Relaxed structures from a DFT study of these cases:
- bulk tetragonal (P4mm) BaTiO3; stress-free
- bulk cubic perovskite SrVO3; stress-free
- a shorted capacitor of tetragonal (P4mm) BaTiO3 (001) between SrO-ended SrVO3(001) electrodes; 17 cation planes thick, ending in TiO2, cubic perovskite SrVO3 strained to fit the film, abrupt single-domain model

They can include metastable forms, forms that only their symmetry keeps from distorting, and reference structures, such as a clean host or a free molecule. Many lattices were held, and may come from another functional. Learned potentials proposed many of the starting structures, and made any amorphous part.

A periodic stack of film and electrode (8 Ba, 36 O, 4 Sr, 9 Ti and 3 V atoms), relaxed in r2SCAN+rVV10 with its third lattice vector free:
60
Lattice="3.9652 0 0 0 3.9652 0 0 0 47.299" pbc="T T T"
O 1.983 0 1.957
O 0 1.983 1.957
Ti 1.983 1.983 2.062
O 1.983 1.983 3.932
Ba 0 0 4.02
O 1.983 0 5.987
O 0 1.983 5.987
Ti 1.983 1.983 6.094
Ba 0 0 8.048
O 1.983 1.983 7.961
O 1.983 0 10.017
O 0 1.983 10.017
Ti 1.983 1.983 10.123
O 1.983 1.983 11.99
Ba 0 0 12.077
O 1.983 0 14.047
O 0 1.983 14.047
Ti 1.983 1.983 14.153
O 1.983 1.983 16.021
Ba 0 0 16.107
O 1.983 0 18.077
O 0 1.983 18.077
Ti 1.983 1.983 18.184
Ba 0 0 20.138
O 1.983 1.983 20.053
O 1.983 0 22.109
O 0 1.983 22.109
Ti 1.983 1.983 22.213
O 1.983 1.983 24.086
Ba 0 0 24.167
O 1.983 0 26.139
O 0 1.983 26.139
Ti 1.983 1.983 26.232
O 1.983 1.983 28.116
Ba 0 0 28.192
O 1.983 0 30.187
O 0 1.983 30.187
Ti 1.983 1.983 30.228
Sr 0 0 32.132
O 1.983 1.983 32.09
O 1.983 0 33.981
O 0 1.983 33.981
V 1.983 1.983 34.012
Sr 0 0 35.875
O 1.983 1.983 35.853
O 1.983 0 37.725
O 0 1.983 37.725
V 1.983 1.983 37.733
Sr 0 0 39.624
O 1.983 1.983 39.601
O 1.983 0 41.447
O 0 1.983 41.447
V 1.983 1.983 41.479
O 1.983 1.983 43.289
Sr 0 0 43.374
O 1.983 0 45.197
O 0 1.983 45.197
Ti 1.983 1.983 45.324
O 1.983 1.983 47.206
Ba 0 0 47.294
